Relaxed structures: amorphous Zr72Si16Cu12

A learned potential made each cell by melting and quenching, and DFT then relaxed it at 0 K.

A cell of the glass, with its volume free (12 Cu, 16 Si and 72 Zr atoms), relaxed in r2SCAN:
100
Lattice="12.6667 0 0 0 12.6667 0 0 0 12.6667" pbc="T T T"
Zr 0.812 12.529 0.098
Zr 10.267 4.319 0.217
Zr 3.055 8.778 0.241
Zr 3.918 11.853 0.276
Zr 12.364 6.767 0.376
Zr 2.585 2.158 0.676
Cu 4.503 4.019 0.684
Zr 6.222 9.45 0.674
Zr 12.57 9.682 0.73
Zr 10.434 12.008 0.825
Zr 7.387 12.535 0.75
Zr 9.646 8.92 1.193
Zr 7.194 3.782 1.376
Si 9.395 1.908 1.452
Zr 5.189 6.481 1.464
Cu 5.022 1.291 1.855
Zr 2.27 5.158 1.871
Zr 12.161 1.999 2.002
Cu 9.474 6.093 2.073
Si 7.542 7.601 2.399
Si 12.425 11.936 2.632
Si 11.425 7.75 2.752
Cu 3.928 8.628 2.792
Zr 5.061 11.258 2.855
Zr 2.329 0.472 3.048
Zr 12.073 5.09 3
Zr 1.445 7.589 3.08
Zr 8.09 10.596 3.074
Zr 1.791 10.251 3.189
Zr 7.27 1.391 3.424
Si 1.663 3.054 3.428
Zr 4.424 3.462 3.468
Zr 9.618 3.601 3.716
Zr 10.13 0.414 3.809
Si 3.971 6.314 3.879
Zr 6.958 5.224 4.042
Zr 11.117 9.973 4.196
Zr 5.933 8.553 4.355
Si 4.728 0.827 4.464
Zr 9.291 7.257 4.492
Zr 12.171 2.517 5.064
Zr 1.663 5.183 5.116
Cu 12.122 7.409 5.114
Zr 3.329 11.274 5.424
Zr 0.278 12.175 5.364
Zr 6.524 11.662 5.512
Si 8.276 9.555 5.569
Si 0.879 9.459 5.754
Zr 2.736 2.02 5.927
Zr 3.156 7.977 5.941
Zr 6.148 2.49 6.057
Zr 4.854 5.247 6.206
Zr 11.042 5.05 6.288
Zr 9.253 2.14 6.487
Zr 9.696 11.741 6.488
Zr 8.212 5.075 7.024
Zr 6.624 7.66 6.976
Zr 9.918 8.286 7.222
Si 4.735 9.761 7.34
Si 2.564 5.814 7.531
Zr 0.662 3.732 7.58
Si 7.434 0.379 7.728
Zr 0.26 7.248 7.698
Cu 1.936 0.497 7.911
Zr 11.92 0.861 7.879
Zr 4.72 12.557 7.897
Zr 12 10.346 7.983
Zr 7.33 10.378 8.248
Zr 2.219 10.442 8.264
Zr 3.867 3.509 8.575
Si 6.029 5.433 8.578
Si 10.018 6.146 8.743
Zr 6.839 2.718 8.994
Zr 10.323 3.229 9.049
Zr 4.098 7.278 9.115
Cu 9.764 10.08 9.194
Zr 9.55 0.11 9.522
Cu 1.858 5.258 9.633
Zr 7.59 7.592 9.688
Zr 1.116 2.422 9.88
Cu 0.523 12.224 9.927
Zr 11.942 5.266 10.322
Zr 4.705 10.034 10.268
Zr 3.265 0.394 10.402
Cu 8.738 5.024 10.395
Zr 1.087 8.115 10.518
Zr 6.499 12.336 10.512
Zr 10.628 8.107 10.785
Cu 11.346 10.969 11.037
Cu 3.318 3.462 11.119
Si 2.084 10.655 11.095
Zr 6.089 4.885 11.209
Zr 8.391 2.353 11.513
Zr 8.472 10.268 11.45
Zr 11.357 1.665 11.569
Si 5.344 7.534 11.604
Zr 2.974 5.967 11.832
Zr 5.483 1.955 11.907
Zr 0.593 3.95 12.41
Zr 8.046 6.856 12.459

A cell of the glass, with its volume free (12 Cu, 16 Si and 72 Zr atoms), relaxed in r2SCAN:
100
Lattice="12.6639 0 0 0 12.6639 0 0 0 12.6639" pbc="T T T"
Zr 6.29 4.648 0.189
Zr 11.313 5.057 0.178
Zr 2.16 1.58 0.625
Zr 8.735 2.75 0.732
Zr 4.85 12.375 0.707
Cu 10.766 8.076 1.094
Zr 3.693 5.864 1.31
Zr 8.747 6.053 1.302
Zr 0.831 7.225 1.313
Zr 12.426 10.254 1.253
Zr 4.945 9.588 1.494
Zr 7.691 12.501 1.546
Zr 11.863 1.766 1.816
Zr 8.256 9.262 1.837
Cu 3.596 3.37 1.889
Cu 2.278 9.656 1.931
Zr 0.788 4.377 2.156
Zr 10.374 11.901 2.294
Zr 6.125 2.491 2.503
Si 10.394 4.009 2.571
Zr 6.234 6.783 2.622
Si 3.779 1.105 2.842
Zr 1.626 12.122 3.038
Si 10.576 9.266 3.339
Zr 3.206 7.577 3.372
Zr 11.145 6.485 3.47
Zr 9.125 1.689 3.634
Zr 5.791 12.045 3.846
Si 6.4 9.258 3.934
Zr 1.688 2.451 4.001
Zr 7.929 4.602 4.088
Cu 11.967 0.982 4.274
Zr 0.632 8.823 4.274
Zr 4.332 4.498 4.374
Zr 3.811 10.062 4.487
Zr 8.614 10.969 4.503
Zr 1.425 5.761 4.743
Zr 8.51 7.714 4.658
Zr 11.642 3.695 5.034
Zr 11.814 11.136 5.014
Zr 6.693 2.071 5.448
Zr 3.659 0.745 5.52
Zr 5.59 7.058 5.52
Cu 10.776 8.723 5.693
Cu 9.611 5.541 6.036
Cu 1.793 10.931 5.981
Zr 10.035 0.541 6.187
Si 9.111 3.209 6.29
Zr 2.738 8.083 6.518
Si 6.98 12.217 6.452
Zr 0.804 0.695 6.556
Si 4.434 3.153 6.717
Zr 12.07 6.414 6.67
Zr 6.541 9.438 6.777
Zr 1.692 3.743 7.01
Si 3.899 5.554 7.114
Zr 6.768 4.627 7.334
Zr 9.212 10.633 7.415
Zr 4.072 10.989 7.541
Zr 0.009 9.473 7.696
Zr 8.955 7.565 7.805
Zr 11.555 2.397 8.005
Cu 3.077 1.497 8.077
Zr 5.656 1.317 8.236
Zr 8.518 1.304 8.269
Cu 6.621 11.505 8.666
Zr 9.693 4.846 8.772
Zr 1.806 6.545 8.932
Zr 4.742 7.612 8.861
Si 11.68 7.285 9.159
Zr 1.664 11.899 9.159
Zr 11.178 12.097 9.203
Si 2.522 9.255 9.295
Zr 4.156 4.008 9.396
Si 10.445 9.41 9.507
Zr 12.39 4.614 9.804
Zr 7.753 9.399 9.937
Zr 1.389 2.205 9.953
Zr 7.184 6.188 9.968
Zr 7.067 3.096 10.257
Zr 4.842 10.338 10.633
Zr 4.227 0.824 10.7
Zr 10.426 2.307 10.754
Zr 0.121 9.545 10.829
Zr 7.596 0.048 10.914
Cu 4.525 5.938 11.208
Si 0.254 6.845 11.332
Zr 9.912 7.348 11.27
Si 8.94 4.689 11.503
Zr 2.925 8.055 11.805
Zr 12.513 0.01 11.887
Zr 2.016 4.811 11.907
Zr 9.819 10.52 12.013
Cu 4.227 3.175 12.061
Si 0.059 2.902 12.174
Zr 2.415 11.2 12.153
Zr 6.414 7.773 12.295
Si 6.938 10.512 12.402
Cu 9.935 0.45 12.54
Si 6.295 1.826 12.504

A cell of the glass, with its volume free (12 Cu, 16 Si and 72 Zr atoms), relaxed in r2SCAN:
100
Lattice="12.6874 0 0 0 12.6874 0 0 0 12.6874" pbc="T T T"
Zr 11.785 2.125 0.021
Zr 6.634 9.461 0.074
Zr 8.904 0.073 0.45
Si 9.229 2.838 0.535
Si 2.689 11.374 0.583
Zr 5.258 6.3 0.658
Si 5.155 3.507 0.909
Cu 11.525 12.216 0.899
Si 10.269 7.5 1.04
Zr 5.545 11.924 1.106
Zr 2.534 3.83 1.24
Zr 3.618 8.946 1.345
Zr 0.3 6.839 1.404
Zr 0.603 10.126 1.831
Zr 1.309 0.927 1.886
Cu 12.325 4.143 2.016
Si 2.945 6.386 2.114
Zr 9.801 5.054 2.19
Zr 9.221 10.315 2.193
Zr 7.28 2.539 2.352
Zr 7.714 7.328 2.457
Zr 4.346 1.709 2.932
Zr 10.173 2.101 3.044
Zr 6.088 9.978 3.015
Cu 7.59 12.621 2.961
Zr 3.11 11.454 3.292
Zr 11.267 8.346 3.437
Zr 5.39 4.671 3.546
Zr 11.656 12.352 3.495
Cu 0.06 2.541 3.674
Zr 4.894 7.374 3.837
Zr 1.861 4.694 4.016
Zr 1.651 7.966 4.025
Si 9.469 6.727 4.479
Zr 2.086 1.475 4.935
Zr 8.581 4.184 4.865
Zr 11.545 5.014 4.872
Zr 7.999 9.101 5.018
Si 10.389 10.418 4.957
Zr 5.671 12.179 5.005
Si 7.078 6.463 5.114
Zr 0.744 10.692 5.157
Zr 8.932 0.041 5.254
Zr 6.527 2.246 5.295
Si 3.885 3.594 5.642
Zr 3.937 9.474 5.588
Zr 11.567 2.09 6.062
Si 3.05 11.921 6.148
Cu 0.648 6.348 6.17
Zr 3.406 6.338 6.412
Zr 11.51 8.488 6.646
Si 1.647 8.549 6.699
Zr 11.469 11.998 6.851
Zr 4.396 1.338 7.149
Zr 1.349 3.707 7.053
Zr 6.106 4.761 7.07
Zr 8.956 6.616 7.096
Cu 1.192 0.562 7.215
Zr 6.125 8.071 7.249
Si 7.112 0.326 7.324
Zr 8.935 2.817 7.469
Zr 8.602 10.246 7.668
Zr 5.084 11.13 7.979
Cu 3.848 3.727 8.266
Zr 11.294 4.872 8.251
Zr 1.87 10.762 8.413
Zr 9.475 0.165 8.719
Zr 0.763 7.26 8.833
Zr 3.644 8.536 8.845
Cu 3.194 5.832 9.09
Zr 12.136 1.689 9.212
Zr 6.541 2.538 9.206
Si 8.036 7.973 9.273
Zr 2.437 1.49 9.424
Zr 11.704 10.502 9.353
Zr 8.361 5.129 9.512
Zr 10.611 7.745 9.81
Si 6.197 9.415 9.871
Zr 1.148 4.358 9.993
Cu 4.791 0.842 10.085
Zr 5.699 6.498 10.062
Zr 6.986 12.068 10.317
Zr 9.357 2.35 10.587
Zr 8.969 10.307 10.791
Zr 4.072 11.029 10.949
Zr 4.226 3.903 10.987
Si 10.874 12.545 11.148
Cu 12.68 6.652 11.29
Zr 1.357 9.224 11.329
Cu 4.505 8.416 11.497
Zr 0.905 12.267 11.488
Cu 1.476 2.42 11.75
Zr 10.514 5.089 11.842
Zr 2.663 6.514 11.879
Zr 8.247 7.403 11.943
Zr 6.644 1.68 12.168
Zr 7.374 4.569 12.302
Zr 11.245 9.719 12.36
Si 0.415 4.599 12.539
Zr 3.626 1.177 12.576

A cell of the glass, with its volume free (12 Cu, 16 Si and 72 Zr atoms), relaxed in r2SCAN:
100
Lattice="12.6871 0 0 0 12.6871 0 0 0 12.6871" pbc="T T T"
Zr 9.853 5.323 0.199
Zr 6.544 6.124 0.204
Zr 2.222 0.899 0.326
Zr 4.938 3.495 0.268
Si 5.561 8.857 0.334
Zr 8.392 8.197 0.394
Zr 0.425 5.666 0.464
Zr 3.658 6.658 0.511
Zr 0.791 10.893 0.618
Si 2.316 3.747 0.834
Zr 10.348 10.285 1.081
Zr 5.184 0.5 1.208
Zr 11.674 0.594 1.238
Zr 8.523 0.258 1.63
Zr 7.466 2.997 1.589
Si 10.801 7.347 1.748
Zr 0.892 8.025 1.948
Zr 3.563 10.123 1.858
Zr 10.422 3.313 2.181
Zr 6.726 10.605 2.36
Cu 5.4 5.126 2.53
Zr 6.141 7.793 2.754
Zr 0.694 2.939 2.85
Si 8.758 8.94 3.047
Zr 3.771 2.383 3.079
Zr 2.585 5.288 3.141
Zr 8.567 6.055 3.12
Si 11.922 11.363 3.09
Si 3.419 7.728 3.156
Zr 1.687 0.028 3.276
Zr 11.949 5.638 3.642
Cu 1.332 10.143 3.604
Zr 6.508 0.407 3.913
Si 8.838 1.765 3.898
Zr 11.354 8.809 3.993
Cu 4.114 12.178 4.153
Zr 6.584 3.511 4.347
Zr 9.394 11.45 4.338
Zr 11.489 1.356 4.465
Zr 4.693 9.558 4.62
Zr 9.529 4.085 5.247
Zr 1.63 8.149 5.223
Zr 4.838 6.455 5.306
Si 4.042 3.827 5.365
Si 10.06 6.821 5.351
Zr 7.681 8.31 5.514
Zr 1.425 4.438 5.767
Zr 12.538 11.23 5.775
Zr 1.518 1.364 6.016
Zr 4.87 1.39 6.254
Zr 6.511 11.378 6.277
Zr 8.005 1.536 6.523
Zr 2.933 11.211 6.641
Zr 10.402 9.221 6.827
Zr 12.312 6.659 6.903
Zr 6.578 4.409 7.102
Cu 9.175 11.531 7.062
Zr 11.069 0.798 7.39
Zr 11.428 3.748 7.354
Zr 5.061 8.998 7.454
Zr 2.595 7.007 7.708
Zr 9.494 6.382 7.91
Zr 3.542 3.648 8.071
Cu 6.986 7.038 8.103
Si 0.752 12.308 8.12
Si 3.105 0.77 8.226
Cu 4.845 6.197 8.229
Zr 0.816 9.45 8.306
Si 1.04 4.869 8.438
Zr 7.796 9.631 8.488
Cu 11.257 11.043 8.603
Si 6.21 2.134 8.737
Zr 8.703 3.45 9.147
Zr 5.43 11.939 9.082
Zr 1.011 2.228 9.187
Cu 11.298 8.021 9.173
Zr 8.843 0.174 9.425
Cu 3.399 9.493 9.466
Si 11.059 2.272 9.718
Cu 0.832 6.916 9.908
Zr 5.586 4.649 10.203
Zr 11.556 5.012 10.169
Cu 3.527 6.88 10.21
Zr 2.243 11.76 10.248
Zr 5.78 8.228 10.448
Zr 8.459 6.512 10.52
Zr 3.962 1.795 10.619
Zr 9.779 9.855 10.564
Cu 12.542 9.951 10.717
Zr 12.023 12.624 10.784
Zr 2.349 4.57 10.878
Zr 6.875 1.326 11.401
Si 7.665 3.991 11.716
Zr 2.052 8.59 11.729
Zr 11.397 7.778 11.831
Zr 7.255 10.865 11.795
Zr 4.307 11.147 11.891
Si 9.604 12.257 11.972
Zr 9.725 2.27 12.06
Zr 12.685 2.812 12.133

A cell of the glass, with its volume free (12 Cu, 16 Si and 72 Zr atoms), relaxed in r2SCAN:
100
Lattice="12.6657 0 0 0 12.6657 0 0 0 12.6657" pbc="T T T"
Cu 1.424 0.336 0.108
Zr 3.806 11.126 0.419
Zr 7.55 6.549 0.503
Zr 4.708 3.769 0.597
Zr 2.314 8.338 0.737
Cu 5.018 8.529 0.772
Zr 9.611 10.298 0.854
Zr 8.77 1.063 0.997
Si 2.819 5.704 0.963
Zr 9.953 4.056 1.413
Zr 6.551 11.568 1.439
Si 5.716 1.458 1.491
Zr 0.055 5.455 1.635
Zr 0.724 10.956 1.799
Zr 12.544 2.074 2.029
Zr 3.014 1.061 2.122
Zr 10.085 7.36 2.052
Zr 7.428 3.809 2.212
Si 10.949 12.413 2.159
Zr 7.19 8.805 2.284
Zr 5.084 6.175 2.505
Cu 0.108 8.348 2.472
Zr 2.437 3.994 2.994
Zr 3.897 9.726 3.03
Si 7.303 1.243 3.251
Si 7.706 6.409 3.366
Zr 8.618 11.664 3.672
Zr 5.093 3.027 3.789
Zr 2.47 6.998 3.844
Zr 9.942 1.85 3.946
Zr 11.146 10.068 3.971
Si 2.502 11.812 4.133
Si 6.273 10.302 4.223
Zr 5.088 0.039 4.322
Zr 12.581 0.116 4.401
Zr 12.508 3.711 4.444
Zr 9.822 4.978 4.365
Zr 12.013 6.905 4.57
Zr 8.906 8.385 4.934
Zr 1.232 9.507 4.941
Zr 2.39 1.781 5.118
Si 4.576 5.476 5.207
Zr 5.938 7.833 5.326
Zr 7.267 5.011 5.78
Zr 7.435 1.617 5.867
Zr 2.225 4.676 6.133
Zr 4.137 10.242 6.096
Cu 3.364 7.484 6.549
Zr 9.953 12.3 6.475
Cu 9.947 6.423 6.637
Si 12.549 11.217 6.63
Si 0.954 7.232 6.715
Zr 7.226 10.754 6.658
Zr 4.814 2.958 6.783
Si 5.284 0.042 7.044
Zr 12.095 4.773 7.04
Zr 12.573 1.564 7.088
Zr 9.815 2.867 7.069
Zr 11.138 8.908 7.221
Zr 2.367 12.398 7.355
Zr 7.974 7.944 7.887
Zr 5.455 5.837 8.043
Zr 1.752 9.457 8.103
Zr 2.297 2.575 8.618
Si 9.277 10.574 8.555
Zr 7.598 0.387 8.669
Zr 7.143 3.425 8.741
Zr 4.929 8.491 8.731
Zr 2.432 5.955 8.763
Zr 9.417 5.323 9.001
Cu 10.278 1.135 9.103
Si 4.988 1.467 9.087
Zr 11.733 11.759 9.153
Zr 12.161 6.797 9.283
Cu 7.142 10.312 9.37
Zr 4.539 11.386 9.377
Zr 12.056 3.427 9.62
Si 12.47 9.307 9.916
Cu 1.026 0.829 10.148
Cu 7.212 6.873 10.245
Zr 4.247 3.814 10.284
Zr 9.829 8.752 10.529
Cu 1.875 8.033 10.566
Zr 9.409 2.718 10.972
Si 3.884 9.209 11.145
Zr 1.65 10.917 11.103
Zr 8.907 11.929 11.113
Zr 3.585 0.981 11.34
Zr 1.257 5.505 11.386
Zr 4.478 6.549 11.439
Cu 6.179 11.734 11.367
Zr 6.496 1.649 11.459
Zr 7.187 4.488 11.56
Zr 6.796 9.192 11.679
Cu 11.573 10.724 11.686
Zr 10.454 5.877 11.765
Zr 11.55 0.707 12.087
Si 11.88 3.558 12.319
Zr 1.819 3.021 12.503
Zr 12.294 8.179 12.466

A cell of the glass, with its volume free (12 Cu, 16 Si and 72 Zr atoms), relaxed in r2SCAN:
100
Lattice="12.6258 0 0 0 12.6258 0 0 0 12.6258" pbc="T T T"
Zr 11.759 11.885 0.116
Zr 10.22 8.927 0.488
Zr 6.681 5.321 0.761
Zr 7.5 2.066 0.957
Zr 4.582 10.444 1.033
Zr 1.844 2.477 1.207
Zr 1.592 5.582 1.346
Zr 10.949 5.791 1.298
Zr 1.41 9.929 1.267
Zr 11.001 2.128 1.401
Si 5.599 7.941 1.839
Cu 9.007 4.029 1.864
Cu 0.001 7.876 1.94
Zr 9.389 11.904 2.146
Cu 3.402 0.166 2.223
Si 4.273 5.701 2.15
Zr 8.251 6.967 2.183
Si 11.645 10.494 2.424
Zr 6.321 12.523 2.486
Zr 4.879 2.897 2.668
Zr 0.519 0.121 3.001
Zr 7.545 9.61 2.987
Zr 2.943 7.9 3.115
Zr 0.292 3.483 3.327
Si 2.801 10.763 3.496
Zr 10.433 8.355 3.56
Cu 4.99 9.658 3.687
Zr 9.089 1.684 3.776
Si 2.72 1.744 3.963
Zr 7.443 4.482 3.998
Zr 0.224 6.203 4.034
Zr 10.236 4.769 4.149
Zr 5.609 6.907 4.419
Zr 0.568 9.52 4.375
Zr 3.063 4.742 4.539
Si 7.919 11.766 4.616
Cu 11.471 1.864 4.74
Zr 4.753 12.179 4.797
Si 8.329 7.158 4.946
Zr 10.787 11.71 4.941
Zr 6.509 1.869 5.128
Cu 1.211 2.247 5.699
Zr 3.327 9.426 6.04
Zr 9.153 9.593 6.144
Zr 1.935 12.19 6.146
Zr 1.447 7.117 6.301
Zr 10.854 7.06 6.324
Zr 6.296 9.702 6.293
Zr 12.188 4.251 6.395
Zr 5.86 4.52 6.532
Cu 8.721 5.237 6.492
Zr 3.717 2.076 6.602
Zr 9.36 2.741 6.566
Zr 0.029 9.934 6.971
Zr 8.143 12.614 7.141
Zr 11.843 0.926 7.162
Zr 4.395 6.714 7.332
Zr 7.414 7.28 7.699
Cu 6.109 1.796 7.78
Zr 2.213 4.843 7.8
Zr 5.033 11.769 7.808
Si 10.408 11.27 7.96
Si 2.51 10.497 8.377
Si 12.405 6.178 8.605
Zr 1.418 2.297 8.651
Zr 7.729 3.588 8.856
Zr 11.014 8.666 8.906
Zr 9.523 5.961 9.132
Zr 7.65 10.296 9.08
Zr 11.37 3.714 9.285
Zr 4.806 8.818 9.336
Zr 4.422 3.331 9.427
Zr 1.656 7.987 9.435
Zr 9.904 1.094 9.511
Zr 0.208 11.522 9.474
Zr 3.357 0.201 9.69
Si 3.706 6.08 9.934
Zr 6.983 0.819 10.177
Zr 6.43 6.016 10.385
Cu 8.863 8.248 10.46
Zr 9.972 10.905 10.737
Si 5.504 11.155 10.818
Zr 1.501 4.823 10.915
Zr 12.456 1.618 11.088
Si 2.607 2.311 11.206
Zr 11.571 6.616 11.197
Zr 2.783 10.137 11.162
Si 6.47 3.335 11.311
Si 12.45 9.487 11.283
Zr 9.284 3.824 11.542
Cu 9.546 0.797 12.119
Si 8.842 6.586 12.079
Zr 6.739 8.644 12.07
Cu 1.112 7.744 12.302
Zr 4.851 1.029 12.392
Zr 4.12 4.256 12.428
Zr 3.792 7.337 12.395
Zr 1.977 12.521 12.414
Cu 12.175 3.99 12.498
Zr 7.528 11.556 12.581
